Relaxed structures: Cmcm Fe3Al2Si4(010) on P-6m2 WC(10-11)

2 cells of Fe3Al2Si4(010) on 7 of WC(10-11), with [100] along [10-1-2]; the film is strained by +4.6% and +2.1% in the plane and −2.0% along its normal. The learned potential PET-MAD placed the film on the substrate, for up to three pairs of terminations. DFT then relaxed up to 6 Å on each side of the interface, with the rest of the substrate held and the rest of the film rigid, and the same atoms of each slab alone.

The interface (16 Al, 49 C, 24 Fe, 32 Si and 49 W atoms), relaxed in r2SCAN+rVV10:
170
Lattice="0 7.5774 0 -10.1672 3.7887 0 0 0 38.4" pbc="T T F"
C -5.812 2.945 7.065
C -2.908 2.945 7.065
C -0.003 2.945 7.065
C -7.265 6.734 7.065
C -4.36 6.734 7.065
C -1.455 6.734 7.065
C -8.717 10.522 7.065
W -1.45 1.397 7.351
W -8.713 5.185 7.351
W -5.808 5.185 7.351
W -2.903 5.185 7.351
W -10.165 8.974 7.351
W -7.26 8.974 7.351
W -4.355 8.974 7.351
C 0 0.858 8.907
C -7.263 4.646 8.907
C -4.358 4.646 8.907
C -1.453 4.646 8.907
C -8.715 8.435 8.907
C -5.81 8.435 8.907
C -2.905 8.435 8.907
W -5.811 3.023 9.2
W -2.906 3.023 9.2
W -0.001 3.023 9.2
W -7.263 6.812 9.2
W -4.358 6.812 9.2
W -1.453 6.812 9.2
W -8.715 10.601 9.2
C -4.359 2.513 10.803
C -1.454 2.513 10.803
C -8.716 6.301 10.803
C -5.811 6.301 10.803
C -2.906 6.301 10.803
C -0.001 6.301 10.803
C -7.264 10.09 10.803
W 0 0.901 11.107
W -7.262 4.69 11.107
W -4.357 4.69 11.107
W -1.452 4.69 11.107
W -8.715 8.479 11.107
W -5.81 8.479 11.107
W -2.905 8.479 11.107
C -8.715 4.182 12.686
C -5.81 4.182 12.686
C -2.905 4.182 12.686
C 0 4.182 12.686
C -7.262 7.971 12.686
C -4.357 7.971 12.686
C -1.452 7.971 12.686
W -4.357 2.566 12.999
W -1.452 2.566 12.999
W -8.715 6.355 12.999
W -5.81 6.355 12.999
W -2.905 6.355 12.999
W 0 6.355 12.999
W -7.262 10.143 12.999
C -2.918 2.061 14.571
C -10.165 5.845 14.557
C -1.454 5.844 14.557
C -7.254 5.852 14.585
C -4.365 5.852 14.585
C -8.701 9.639 14.57
C -5.809 9.644 14.595
W -8.703 4.234 14.867
W -5.81 4.234 14.893
W -2.916 4.235 14.868
W -10.158 8.022 14.859
W -7.25 8.028 14.889
W -4.37 8.028 14.89
W -1.462 8.022 14.859
C -1.45 3.724 16.384
C -8.698 7.523 16.45
C -2.921 7.522 16.45
C -0.004 7.513 16.381
C -7.25 3.737 16.492
C -4.37 3.737 16.494
C -5.809 7.537 16.522
W -0.014 2.106 16.718
W -1.44 5.895 16.719
W -2.941 2.117 16.758
W -7.257 5.902 16.783
W -4.363 5.902 16.784
W -8.68 9.693 16.756
W -5.81 9.705 16.838
C -1.507 1.606 18.227
C -10.114 9.183 18.226
C -8.765 5.38 18.254
C -2.857 5.378 18.258
C -5.811 5.418 18.36
W -1.433 3.758 18.514
W -0.017 7.546 18.511
C -7.221 9.216 18.478
C -4.401 9.216 18.481
W -8.648 7.562 18.618
W -2.973 7.563 18.621
W -7.271 3.817 18.695
W -4.352 3.818 18.701
W -5.812 7.541 18.739
Al -2.013 1.843 20.146
Al -9.505 5.647 20.118
Al -2.115 5.647 20.121
Al -9.603 9.423 20.143
Fe -4.456 1.716 20.563
Fe -7.16 9.295 20.564
Fe -0.659 3.722 20.945
Fe -7.114 5.67 20.854
Fe -4.503 5.668 20.857
Fe -0.796 7.51 20.947
Si -8.39 3.723 21.135
Si -3.229 3.723 21.141
Si -5.811 3.664 21.197
Si -8.397 7.507 21.294
Si -3.22 7.508 21.297
Si -5.808 7.539 21.595
Si -0.695 1.837 22.29
Si -0.753 5.628 22.29
Si -3.426 1.857 22.831
Si -8.191 9.429 22.828
Si -8.213 5.599 22.881
Si -3.406 5.605 22.884
Fe -5.808 9.454 23.036
Fe -9.581 3.704 23.186
Fe -2.034 3.716 23.19
Fe -5.808 5.589 23.174
Fe -9.59 7.537 23.241
Fe -2.028 7.551 23.246
Al -7.193 3.724 24.247
Al -7.194 7.514 24.24
Al -4.43 7.518 24.245
Al -4.431 3.726 24.252
Si -0.77 1.829 24.544
Si -0.69 5.613 24.543
Si -5.809 5.619 25.52
Si -5.809 9.407 25.52
Al -9.467 3.702 25.69
Al -2.166 3.744 25.69
Al -9.467 7.491 25.69
Al -2.166 7.533 25.69
Fe -0.709 1.828 26.742
Fe -0.709 5.617 26.742
Fe -7.074 3.719 26.753
Fe -4.526 3.731 26.774
Fe -7.074 7.508 26.753
Fe -4.526 7.519 26.774
Si -3.149 1.839 27.132
Si -8.453 5.61 27.093
Si -3.149 5.627 27.132
Si -8.453 9.398 27.093
Si -5.789 5.62 27.857
Si -5.789 9.409 27.857
Si -0.84 3.723 28.021
Si -0.84 7.512 28.021
Si -8.188 3.721 28.762
Si -3.373 3.727 28.815
Si -8.188 7.51 28.762
Si -3.373 7.516 28.815
Fe -1.986 1.831 29.107
Fe -5.815 3.727 29.11
Fe -9.604 5.617 29.112
Fe -1.986 5.62 29.107
Fe -5.815 7.516 29.11
Fe -9.604 9.406 29.112
Al -7.221 5.616 30.241
Al -7.221 9.404 30.241
Al -4.36 1.833 30.255
Si -0.131 3.721 30.251
Al -4.36 5.622 30.255
Si -0.131 7.509 30.251
Si -5.802 3.723 31.386
Si -5.802 7.512 31.386

The strained slab of Cmcm Fe3Al2Si4(010) alone (16 Al, 24 Fe and 32 Si atoms), relaxed in r2SCAN+rVV10:
72
Lattice="0 7.5774 0 -10.1672 3.7887 0 0 0 25.6" pbc="T T F"
Al -2.064 1.777 7.076
Al -9.547 5.563 7.075
Al -2.064 5.566 7.076
Al -9.547 9.351 7.075
Fe -0.722 3.67 7.999
Fe -0.722 7.458 7.999
Fe -4.502 1.777 8.052
Fe -7.107 5.563 8.051
Fe -4.503 5.565 8.052
Fe -7.107 9.352 8.051
Si -8.421 3.669 8.287
Si -3.189 3.671 8.289
Si -8.421 7.457 8.287
Si -3.189 7.459 8.289
Si -5.805 3.67 8.725
Si -5.805 7.458 8.725
Si -0.72 1.775 9.344
Si -0.72 5.564 9.344
Si -3.381 1.776 10.004
Si -8.229 5.563 10.003
Si -3.381 5.565 10.004
Si -8.229 9.351 10.003
Fe -9.599 3.667 10.336
Fe -2.011 3.672 10.34
Fe -5.803 5.564 10.329
Fe -9.599 7.455 10.336
Fe -2.011 7.46 10.34
Fe -5.803 9.352 10.329
Al -7.2 3.669 11.394
Al -4.413 3.669 11.399
Al -7.2 7.458 11.394
Al -4.413 7.458 11.399
Si -0.724 1.773 11.638
Si -0.725 5.561 11.638
Si -5.804 5.563 12.656
Si -5.804 9.351 12.656
Al -9.462 3.646 12.826
Al -2.161 3.688 12.826
Al -9.462 7.435 12.826
Al -2.161 7.477 12.826
Fe -0.704 1.772 13.878
Fe -7.069 3.663 13.889
Fe -4.521 3.675 13.91
Fe -0.704 5.561 13.878
Fe -7.069 7.452 13.889
Fe -4.521 7.463 13.91
Si -8.448 5.554 14.229
Si -8.448 9.342 14.229
Si -3.144 1.783 14.268
Si -3.144 5.571 14.268
Si -5.784 5.564 14.993
Si -5.784 9.353 14.993
Si -0.835 3.667 15.157
Si -0.835 7.456 15.157
Si -8.183 3.665 15.898
Si -8.183 7.454 15.898
Si -3.368 3.671 15.951
Si -3.368 7.46 15.951
Fe -1.981 1.775 16.243
Fe -5.81 3.671 16.246
Fe -9.599 5.561 16.248
Fe -1.981 5.564 16.243
Fe -5.81 7.46 16.246
Fe -9.599 9.35 16.248
Al -4.355 1.777 17.391
Si -0.125 3.665 17.387
Al -7.216 5.56 17.377
Al -4.355 5.566 17.391
Si -0.125 7.453 17.387
Al -7.216 9.348 17.377
Si -5.796 3.667 18.522
Si -5.796 7.456 18.522

The interface (16 Al, 49 C, 24 Fe, 32 Si and 49 W atoms), relaxed in r2SCAN+rVV10:
170
Lattice="0 7.5774 0 -10.1672 3.7887 0 0 0 38.4" pbc="T T F"
C -5.812 2.945 7.382
C -2.908 2.945 7.382
C -0.003 2.945 7.382
C -7.265 6.734 7.382
C -4.36 6.734 7.382
C -1.455 6.734 7.382
C -8.717 10.522 7.382
W -1.45 1.397 7.668
W -8.713 5.185 7.668
W -5.808 5.185 7.668
W -2.903 5.185 7.668
W -10.165 8.974 7.668
W -7.26 8.974 7.668
W -4.355 8.974 7.668
C 0 0.858 9.224
C -7.263 4.646 9.224
C -4.358 4.646 9.224
C -1.453 4.646 9.224
C -8.715 8.435 9.224
C -5.81 8.435 9.224
C -2.905 8.435 9.224
W -5.811 3.023 9.517
W -2.906 3.023 9.517
W -0.001 3.023 9.517
W -7.263 6.812 9.517
W -4.358 6.812 9.517
W -1.453 6.812 9.517
W -8.715 10.601 9.517
C -4.359 2.513 11.12
C -1.454 2.513 11.12
C -8.716 6.301 11.12
C -5.811 6.301 11.12
C -2.906 6.301 11.12
C -0.001 6.301 11.12
C -7.264 10.09 11.12
W 0 0.901 11.424
W -7.262 4.69 11.424
W -4.357 4.69 11.424
W -1.452 4.69 11.424
W -8.715 8.479 11.424
W -5.81 8.479 11.424
W -2.905 8.479 11.424
C -8.715 4.182 13.003
C -5.81 4.182 13.003
C -2.905 4.182 13.003
C 0 4.182 13.003
C -7.262 7.971 13.003
C -4.357 7.971 13.003
C -1.452 7.971 13.003
W -4.357 2.566 13.316
W -1.452 2.566 13.316
W -8.715 6.355 13.316
W -5.81 6.355 13.316
W -2.905 6.355 13.316
W 0 6.355 13.316
W -7.262 10.143 13.316
C -2.905 2.058 14.892
C -10.166 5.846 14.892
C -7.26 5.841 14.885
C -4.353 5.851 14.893
C -1.452 5.856 14.901
C -8.718 9.639 14.894
C -5.811 9.631 14.886
W -8.715 4.231 15.189
W -5.806 4.231 15.188
W -2.9 4.242 15.194
W -0.004 4.241 15.194
W -7.266 8.019 15.188
W -4.357 8.02 15.189
W -1.452 8.026 15.199
C -7.26 3.713 16.745
C -5.814 7.502 16.743
C -4.356 3.731 16.778
C -1.451 3.751 16.753
C -8.714 7.518 16.777
C -2.91 7.521 16.792
C -10.161 11.31 16.794
W -2.927 2.123 17.068
W -10.142 5.911 17.069
W -7.246 5.891 17.069
W -4.344 5.897 17.087
W -1.452 5.932 17.113
W -8.726 9.687 17.088
W -5.826 9.679 17.069
C -1.452 1.575 18.491
C -8.659 5.397 18.649
C -5.771 5.385 18.596
C -7.299 9.173 18.596
C -4.412 9.185 18.647
C -2.902 5.406 18.783
C 0.001 5.406 18.785
W -7.228 3.743 18.898
W -1.452 3.865 18.897
W -5.843 7.532 18.897
W -10.109 3.782 18.964
W -4.323 3.766 18.959
W -8.748 7.554 18.965
W -2.966 7.569 18.96
Si -1.459 1.891 20.249
Al -8.189 5.418 20.627
Al -5.46 5.448 20.579
Al -7.612 9.237 20.581
Al -4.886 9.204 20.629
Fe -2.933 5.236 20.913
Si -1.457 7.023 20.879
Fe -10.148 9.031 20.937
Fe -6.489 3.529 21.559
Fe -6.578 7.318 21.562
Si -8.925 3.371 21.786
Si -4.145 7.152 21.783
Fe -2.73 1.321 21.867
Fe -0.174 1.33 21.863
Si -4.08 3.499 21.895
Si -1.452 3.592 21.936
Si -8.989 7.289 21.895
Si -6.593 5.426 22.924
Si -6.476 9.215 22.922
Si -1.442 7.457 23.134
Si -3.753 5.422 23.469
Si -9.301 9.21 23.476
Si -3.959 1.668 23.725
Si -9.105 5.451 23.72
Fe -7.815 3.484 23.946
Fe -5.235 3.618 23.929
Fe -7.827 7.401 23.926
Fe -1.442 5.397 23.988
Fe -5.244 7.278 23.95
Fe -1.448 1.845 24.058
Al -2.897 3.592 25.057
Al -2.942 7.306 25.11
Al -10.165 7.376 25.059
Al -10.121 11.09 25.114
Si -6.401 5.468 25.254
Si -6.628 9.255 25.254
Si -1.444 1.671 26.282
Si -1.444 5.46 26.282
Al -7.968 3.568 26.459
Al -5.092 3.573 26.48
Al -7.968 7.356 26.459
Al -5.092 7.361 26.48
Fe -2.711 3.578 27.548
Fe -6.508 5.462 27.54
Fe -2.711 7.367 27.548
Fe -6.508 9.251 27.54
Fe -0.152 3.566 27.56
Fe -0.152 7.354 27.56
Si -4.087 1.682 27.893
Si -8.938 5.462 27.917
Si -4.087 5.471 27.893
Si -8.938 9.25 27.917
Si -1.417 1.681 28.592
Si -1.417 5.469 28.592
Si -6.644 3.566 28.812
Si -6.644 7.354 28.812
Si -9.181 3.567 29.631
Si -3.806 3.582 29.593
Si -9.181 7.355 29.631
Si -3.806 7.37 29.593
Fe -1.437 3.575 29.911
Fe -7.793 5.454 29.902
Fe -5.221 5.484 29.913
Fe -1.437 7.364 29.911
Fe -7.793 9.242 29.902
Fe -5.221 9.273 29.913
Al -2.746 1.686 30.881
Al -0.066 1.675 30.892
Al -2.746 5.475 30.881
Al -0.066 5.464 30.892
Si -5.949 3.589 31.045
Si -5.949 7.378 31.045

The strained slab of Cmcm Fe3Al2Si4(010) alone (16 Al, 24 Fe and 32 Si atoms), relaxed in r2SCAN+rVV10:
72
Lattice="0 7.5774 0 -10.1672 3.7887 0 0 0 24" pbc="T T F"
Si -0.713 3.506 6.646
Si -2.184 7.299 6.642
Al -7.881 5.406 6.897
Al -5.161 5.409 6.897
Al -7.88 9.184 6.897
Al -5.16 9.186 6.898
Fe -2.75 1.597 7.857
Fe -0.121 1.633 7.859
Fe -6.519 3.508 7.854
Fe -2.749 5.423 7.858
Fe -0.121 5.378 7.86
Fe -6.519 7.296 7.855
Si -8.938 3.507 8.124
Si -4.103 3.509 8.124
Si -8.916 7.295 8.204
Si -4.127 7.297 8.209
Si -1.542 3.508 8.868
Si -1.324 7.296 8.856
Si -6.52 5.396 9.212
Si -6.521 9.196 9.212
Si -3.866 1.62 9.862
Si -9.17 5.396 9.861
Si -3.866 5.397 9.863
Si -9.169 9.195 9.861
Fe -1.435 1.611 10.221
Fe -7.798 3.508 10.209
Fe -5.237 3.508 10.212
Fe -1.435 5.404 10.221
Fe -7.797 7.295 10.221
Fe -5.24 7.297 10.225
Al -2.87 3.508 11.304
Al -0.012 3.506 11.285
Al -2.862 7.296 11.284
Al -0.004 7.295 11.304
Si -6.507 5.396 11.519
Si -6.505 9.2 11.519
Si -1.433 1.61 12.52
Si -1.433 5.399 12.52
Al -7.958 3.507 12.696
Al -5.082 3.512 12.718
Al -7.958 7.296 12.696
Al -5.082 7.3 12.718
Fe -2.701 3.518 13.785
Fe -0.141 3.505 13.798
Fe -6.498 5.401 13.777
Fe -2.701 7.306 13.785
Fe -0.141 7.293 13.798
Fe -6.498 9.19 13.777
Si -4.076 1.621 14.13
Si -4.076 5.41 14.13
Si -8.927 5.401 14.155
Si -8.927 9.189 14.155
Si -1.407 1.62 14.829
Si -1.407 5.408 14.829
Si -6.633 3.505 15.05
Si -6.633 7.293 15.05
Si -3.796 3.521 15.831
Si -3.796 7.309 15.831
Si -9.171 3.506 15.869
Si -9.171 7.295 15.869
Fe -1.426 3.514 16.148
Fe -7.783 5.393 16.14
Fe -1.426 7.303 16.148
Fe -7.783 9.181 16.14
Fe -5.211 5.423 16.151
Fe -5.211 9.212 16.151
Al -2.736 1.625 17.119
Al -0.055 1.614 17.13
Al -2.736 5.414 17.119
Al -0.055 5.403 17.13
Si -5.939 3.529 17.283
Si -5.939 7.317 17.283

The interface (16 Al, 49 C, 24 Fe, 32 Si and 49 W atoms), relaxed in r2SCAN+rVV10:
170
Lattice="0 7.5774 0 -10.1672 3.7887 0 0 0 38.4" pbc="T T F"
C -5.812 2.945 7.211
C -2.908 2.945 7.211
C -0.003 2.945 7.211
C -7.265 6.734 7.211
C -4.36 6.734 7.211
C -1.455 6.734 7.211
C -8.717 10.522 7.211
W -1.45 1.397 7.497
W -8.713 5.185 7.497
W -5.808 5.185 7.497
W -2.903 5.185 7.497
W -10.165 8.974 7.497
W -7.26 8.974 7.497
W -4.355 8.974 7.497
C 0 0.858 9.053
C -7.263 4.646 9.053
C -4.358 4.646 9.053
C -1.453 4.646 9.053
C -8.715 8.435 9.053
C -5.81 8.435 9.053
C -2.905 8.435 9.053
W -5.811 3.023 9.346
W -2.906 3.023 9.346
W -0.001 3.023 9.346
W -7.263 6.812 9.346
W -4.358 6.812 9.346
W -1.453 6.812 9.346
W -8.715 10.601 9.346
C -4.359 2.513 10.949
C -1.454 2.513 10.949
C -8.716 6.301 10.949
C -5.811 6.301 10.949
C -2.906 6.301 10.949
C -0.001 6.301 10.949
C -7.264 10.09 10.949
W 0 0.901 11.253
W -7.262 4.69 11.253
W -4.357 4.69 11.253
W -1.452 4.69 11.253
W -8.715 8.479 11.253
W -5.81 8.479 11.253
W -2.905 8.479 11.253
C -8.715 4.182 12.832
C -5.81 4.182 12.832
C -2.905 4.182 12.832
C 0 4.182 12.832
C -7.262 7.971 12.832
C -4.357 7.971 12.832
C -1.452 7.971 12.832
W -4.357 2.566 13.145
W -1.452 2.566 13.145
W -8.715 6.355 13.145
W -5.81 6.355 13.145
W -2.905 6.355 13.145
W 0 6.355 13.145
W -7.262 10.143 13.145
C -2.905 2.062 14.743
C -0.015 2.057 14.717
C -7.255 5.843 14.695
C -4.346 5.853 14.745
C -1.462 5.853 14.744
C -8.721 9.633 14.695
C -5.793 9.636 14.719
W -8.722 4.237 14.998
W -5.788 4.237 15.011
W -2.905 4.24 15.048
W -0.022 4.238 15.012
W -7.255 8.025 14.996
W -4.349 8.021 15.04
W -1.461 8.021 15.039
C -7.251 3.715 16.505
C -8.722 7.503 16.496
C -4.349 3.748 16.643
C -1.462 3.746 16.642
C -5.812 7.52 16.585
C 0 7.518 16.587
C -2.905 7.517 16.672
W -7.245 5.899 16.848
W -8.734 9.688 16.847
W -0.024 2.104 16.9
W -5.789 9.682 16.905
W -2.904 2.131 16.96
W -4.359 5.906 16.974
W -1.453 5.906 16.973
C -8.697 5.364 18.412
C -7.283 9.149 18.412
C -4.344 1.635 18.497
C -1.466 1.63 18.501
C -5.861 5.431 18.534
C -10.121 9.222 18.535
W -7.28 3.753 18.593
C -2.905 5.368 18.614
W -8.715 7.54 18.582
W -5.751 7.565 18.766
W -0.05 7.564 18.767
W -4.427 3.757 18.86
W -1.381 3.758 18.863
W -2.906 7.621 18.907
Si -7.52 5.8 19.931
Si -8.447 9.565 19.938
Si -2.896 2.26 20.431
Si -2.898 5.504 20.56
Al -6.404 3.681 21.014
Al -9.543 7.458 21.014
Al -9.263 3.959 21.195
Al -6.676 7.748 21.2
Fe -4.194 7.574 21.84
Fe -1.577 7.573 21.84
Fe -4.158 3.835 21.938
Fe -1.623 3.834 21.937
Fe -7.944 5.761 22.128
Fe -7.997 9.55 22.129
Si -5.542 5.715 22.336
Si -0.234 5.713 22.333
Si -0.314 1.918 22.424
Si -5.465 9.5 22.424
Si -2.889 1.93 22.871
Si -2.887 5.723 22.991
Si -7.897 3.845 23.389
Si -8.048 7.634 23.389
Si -5.302 3.837 24.047
Si -0.475 3.836 24.044
Si -5.303 7.592 24.004
Si -0.472 7.589 24.003
Fe -2.888 3.815 24.333
Fe -2.887 7.633 24.297
Fe -9.276 5.715 24.386
Fe -6.669 5.718 24.39
Fe -9.275 9.505 24.387
Fe -6.669 9.505 24.388
Al -4.324 1.919 25.459
Al -1.45 1.917 25.457
Al -4.318 5.723 25.467
Al -1.456 5.721 25.465
Si -7.969 3.82 25.676
Si -7.969 7.609 25.676
Si -2.881 3.819 26.679
Si -2.881 7.607 26.679
Al -9.376 5.713 26.903
Al -6.568 5.715 26.901
Al -9.376 9.502 26.903
Al -6.568 9.504 26.901
Fe -4.169 1.931 27.941
Fe -1.613 1.924 27.941
Fe -7.974 3.818 27.945
Fe -4.169 5.72 27.941
Fe -1.613 5.712 27.941
Fe -7.974 7.606 27.945
Si -5.553 3.823 28.288
Si -0.226 3.82 28.292
Si -5.553 7.612 28.288
Si -0.226 7.609 28.292
Si -2.893 3.824 28.976
Si -2.893 7.612 28.976
Si -7.977 5.716 29.551
Si -7.977 9.505 29.551
Si -0.46 1.929 30.009
Si -5.326 5.72 30.002
Si -0.46 5.717 30.009
Si -5.326 9.509 30.002
Fe -2.891 1.93 30.283
Fe -9.313 3.823 30.255
Fe -6.632 3.825 30.25
Fe -2.891 5.719 30.283
Fe -9.313 7.612 30.255
Fe -6.632 7.614 30.25
Al -4.245 3.828 31.241
Al -1.541 3.824 31.243
Al -4.245 7.616 31.241
Al -1.541 7.613 31.243

The strained slab of Cmcm Fe3Al2Si4(010) alone (16 Al, 24 Fe and 32 Si atoms), relaxed in r2SCAN+rVV10:
72
Lattice="0 7.5774 0 -10.1672 3.7887 0 0 0 25.6" pbc="T T F"
Si -7.941 5.675 6.991
Si -7.941 9.463 6.991
Al -6.515 3.78 8.147
Al -6.515 7.569 8.147
Si -2.309 1.89 8.172
Al -9.317 3.782 8.18
Si -2.305 5.678 8.172
Al -9.317 7.57 8.18
Fe -4.165 3.779 9.336
Fe -1.579 3.783 9.301
Fe -4.165 7.569 9.336
Fe -1.579 7.572 9.302
Fe -7.962 5.675 9.367
Fe -7.962 9.464 9.367
Si -0.165 1.888 9.627
Si -5.525 5.674 9.598
Si -0.164 5.677 9.627
Si -5.525 9.462 9.598
Si -3.005 1.886 10.4
Si -3.006 5.674 10.398
Si -7.946 3.781 10.596
Si -7.946 7.569 10.596
Si -5.301 3.781 11.311
Si -0.434 3.78 11.319
Si -5.301 7.569 11.311
Si -0.434 7.569 11.319
Fe -2.859 3.78 11.678
Fe -9.239 5.674 11.671
Fe -6.666 5.675 11.659
Fe -2.859 7.568 11.678
Fe -9.239 9.463 11.671
Fe -6.666 9.464 11.659
Al -1.427 1.885 12.748
Al -1.427 5.674 12.748
Al -4.334 1.886 12.774
Al -4.334 5.675 12.774
Si -7.961 3.78 12.958
Si -7.961 7.568 12.958
Si -2.873 3.778 13.96
Si -2.873 7.567 13.96
Al -9.368 5.673 14.185
Al -6.561 5.675 14.183
Al -9.368 9.462 14.185
Al -6.561 9.463 14.183
Fe -4.161 1.891 15.223
Fe -1.605 1.883 15.223
Fe -7.966 3.777 15.227
Fe -4.161 5.679 15.223
Fe -1.605 5.672 15.223
Fe -7.966 7.566 15.227
Si -5.545 3.783 15.569
Si -0.218 3.779 15.573
Si -5.545 7.572 15.569
Si -0.218 7.568 15.573
Si -2.885 3.783 16.258
Si -2.885 7.572 16.258
Si -7.969 5.675 16.833
Si -7.969 9.464 16.833
Si -0.453 1.888 17.29
Si -5.318 5.679 17.284
Si -0.453 5.677 17.29
Si -5.318 9.468 17.284
Fe -9.305 3.782 17.537
Fe -6.624 3.785 17.532
Fe -9.305 7.571 17.537
Fe -6.624 7.574 17.532
Fe -2.883 1.89 17.565
Fe -2.883 5.678 17.565
Al -4.237 3.787 18.523
Al -1.533 3.784 18.524
Al -4.237 7.576 18.523
Al -1.533 7.572 18.524
